Relaxed structures: F-43m GaAs(110) on Fm-3m CaSe(100)

3 cells of GaAs(110) on 4 of CaSe(100), with [001] along [001]; the film is strained by +4.8% and −1.2% in the plane and −1.3% along its normal. The learned potential PET-MAD placed the film on the substrate, for up to three pairs of terminations. DFT then relaxed up to 6 Å on each side of the interface, with the rest of the substrate held and the rest of the film rigid, and the same atoms of each slab alone.

The interface (36 As, 28 Ca, 36 Ga and 28 Se atoms), relaxed in r2SCAN+rVV10:
128
Lattice="4.1864 4.1864 0 -8.3727 8.3727 0 0 0 56" pbc="T T F"
Se -2.093 2.092 6.537
Se 2.094 2.092 6.537
Se -6.279 6.279 6.537
Se -2.093 6.279 6.537
Ca 0.001 -0.001 6.649
Ca -4.186 4.185 6.649
Ca 0.001 4.185 6.649
Ca -4.186 8.372 6.649
Ca -2.093 2.093 9.503
Ca 2.094 2.093 9.503
Se -0.002 4.186 9.544
Se 4.185 4.186 9.544
Ca -6.279 6.279 9.503
Ca -2.093 6.279 9.503
Se -4.188 8.372 9.544
Se -0.002 8.372 9.544
Ca 0 0 12.482
Se -2.093 2.093 12.482
Se 2.093 2.093 12.482
Ca -4.186 4.186 12.482
Ca 0 4.186 12.482
Se -6.28 6.28 12.482
Se -2.093 6.279 12.482
Ca -4.186 8.373 12.482
Se 0 0 15.442
Ca -2.093 2.093 15.442
Ca 2.093 2.093 15.442
Se -4.186 4.186 15.442
Se 0 4.186 15.442
Ca -6.28 6.279 15.442
Ca -2.093 6.279 15.442
Se -4.186 8.373 15.442
Ca 0 0 18.402
Se -2.093 2.093 18.402
Se 2.093 2.093 18.402
Ca -4.186 4.186 18.402
Ca 0 4.186 18.402
Se -6.28 6.28 18.402
Se -2.093 6.279 18.402
Ca -4.186 8.373 18.402
Se -0.006 4.17 21.335
Ca 2.104 2.119 21.38
Se -4.172 4.208 21.354
Ca -2.07 6.29 21.369
Ca 2.08 6.273 21.361
Se -8.35 8.387 21.375
Se -4.195 8.377 21.353
Ca -2.092 10.46 21.374
Ca -0.034 4.157 24.245
Ca -4.196 8.357 24.233
Ca -4.147 4.23 24.301
Se 2.042 6.236 24.267
Se -2.023 6.32 24.34
Ca -8.325 8.408 24.31
Se -2.108 10.436 24.324
Se 2.134 2.169 24.431
As -0.673 3.046 27.355
As -3.574 5.716 27.397
As -6.339 8.539 27.363
Ga 1.614 2.489 27.89
Ga -1.266 5.294 27.982
Ga -4.09 7.986 28.037
Ga -1.653 2.065 29.415
As 2.903 3.81 29.479
Ga -4.492 4.832 29.497
As 0.085 6.596 29.514
Ga -7.23 7.604 29.468
As -2.749 9.337 29.538
Ga 1.811 2.738 31.466
As -0.641 3.062 31.459
Ga -0.981 5.505 31.489
As -3.433 5.855 31.489
Ga -3.798 8.291 31.52
As -6.23 8.653 31.479
Ga -1.683 2.028 33.451
As 2.853 3.772 33.451
Ga -4.473 4.819 33.451
As 0.062 6.563 33.451
Ga -7.264 7.609 33.451
As -2.729 9.354 33.451
Ga 1.806 2.725 35.423
As -0.636 3.074 35.423
Ga -0.985 5.516 35.423
As -3.427 5.865 35.423
Ga -3.776 8.307 35.423
As -6.218 8.656 35.423
Ga -1.683 2.028 37.395
As 2.853 3.772 37.395
Ga -4.473 4.819 37.395
As 0.062 6.563 37.395
Ga -7.264 7.609 37.395
As -2.729 9.354 37.395
Ga 1.806 2.725 39.367
As -0.636 3.074 39.367
Ga -0.985 5.516 39.367
As -3.427 5.865 39.367
Ga -3.776 8.307 39.367
As -6.218 8.656 39.367
Ga -1.683 2.028 41.34
As 2.853 3.772 41.34
Ga -4.473 4.819 41.34
As 0.062 6.563 41.34
Ga -7.264 7.609 41.34
As -2.729 9.354 41.34
Ga 1.806 2.725 43.312
As -0.636 3.074 43.312
Ga -0.985 5.516 43.312
As -3.427 5.865 43.312
Ga -3.776 8.307 43.312
As -6.218 8.656 43.312
Ga -1.69 2.018 45.269
As 2.838 3.754 45.295
Ga -4.48 4.809 45.269
As 0.047 6.545 45.295
Ga -7.271 7.6 45.269
As -2.744 9.336 45.295
As -0.624 3.081 47.246
As -3.415 5.872 47.246
As -6.206 8.662 47.246
Ga 1.817 2.73 47.332
Ga -0.974 5.521 47.332
Ga -3.764 8.312 47.332
Ga 2.217 5.926 48.759
Ga -0.574 8.717 48.759
Ga -3.365 11.508 48.759
As 2.747 3.665 49.427
As -0.044 6.456 49.427
As -2.834 9.247 49.427

The strained slab of F-43m GaAs(110) alone (36 As and 36 Ga atoms), relaxed in r2SCAN+rVV10:
72
Lattice="4.1864 4.1864 0 -8.3727 8.3727 0 0 0 35.84" pbc="T T F"
As -0.734 2.98 6.874
As -3.525 5.771 6.874
As -6.316 8.561 6.874
Ga 1.526 2.449 7.543
Ga -1.265 5.24 7.542
Ga -4.056 8.031 7.542
Ga -1.664 2.044 8.969
Ga -4.455 4.835 8.969
Ga -7.246 7.626 8.969
As 2.871 3.79 9.056
As 0.08 6.581 9.056
As -2.711 9.372 9.056
Ga 1.806 2.727 11.033
As -0.644 3.068 11.006
Ga -0.985 5.518 11.033
As -3.434 5.859 11.006
Ga -3.776 8.309 11.033
As -6.225 8.65 11.006
Ga -1.676 2.039 12.99
As 2.859 3.784 12.99
Ga -4.467 4.83 12.99
As 0.068 6.574 12.99
Ga -7.258 7.621 12.99
As -2.723 9.365 12.99
Ga 1.813 2.737 14.962
As -0.629 3.086 14.962
Ga -0.978 5.528 14.962
As -3.42 5.877 14.962
Ga -3.769 8.319 14.962
As -6.211 8.668 14.962
Ga -1.676 2.039 16.934
As 2.859 3.784 16.934
Ga -4.467 4.83 16.934
As 0.068 6.574 16.934
Ga -7.258 7.621 16.934
As -2.723 9.365 16.934
Ga 1.813 2.737 18.906
As -0.629 3.086 18.906
Ga -0.978 5.528 18.906
As -3.42 5.877 18.906
Ga -3.769 8.319 18.906
As -6.211 8.668 18.906
Ga -1.676 2.039 20.878
As 2.859 3.784 20.878
Ga -4.467 4.83 20.878
As 0.068 6.574 20.878
Ga -7.258 7.621 20.878
As -2.723 9.365 20.878
Ga 1.813 2.737 22.851
As -0.629 3.086 22.851
Ga -0.978 5.528 22.851
As -3.42 5.877 22.851
Ga -3.769 8.319 22.851
As -6.211 8.668 22.851
Ga -1.683 2.03 24.807
As 2.844 3.765 24.834
Ga -4.474 4.821 24.807
As 0.053 6.556 24.834
Ga -7.265 7.612 24.807
As -2.738 9.347 24.834
As -0.618 3.092 26.785
As -3.409 5.883 26.785
As -6.2 8.674 26.785
Ga 1.824 2.742 26.871
Ga -0.967 5.532 26.871
Ga -3.758 8.323 26.871
Ga 2.223 5.937 28.298
Ga -0.568 8.728 28.298
Ga -3.359 11.519 28.298
As 2.754 3.676 28.966
As -0.037 6.467 28.966
As -2.828 9.258 28.966
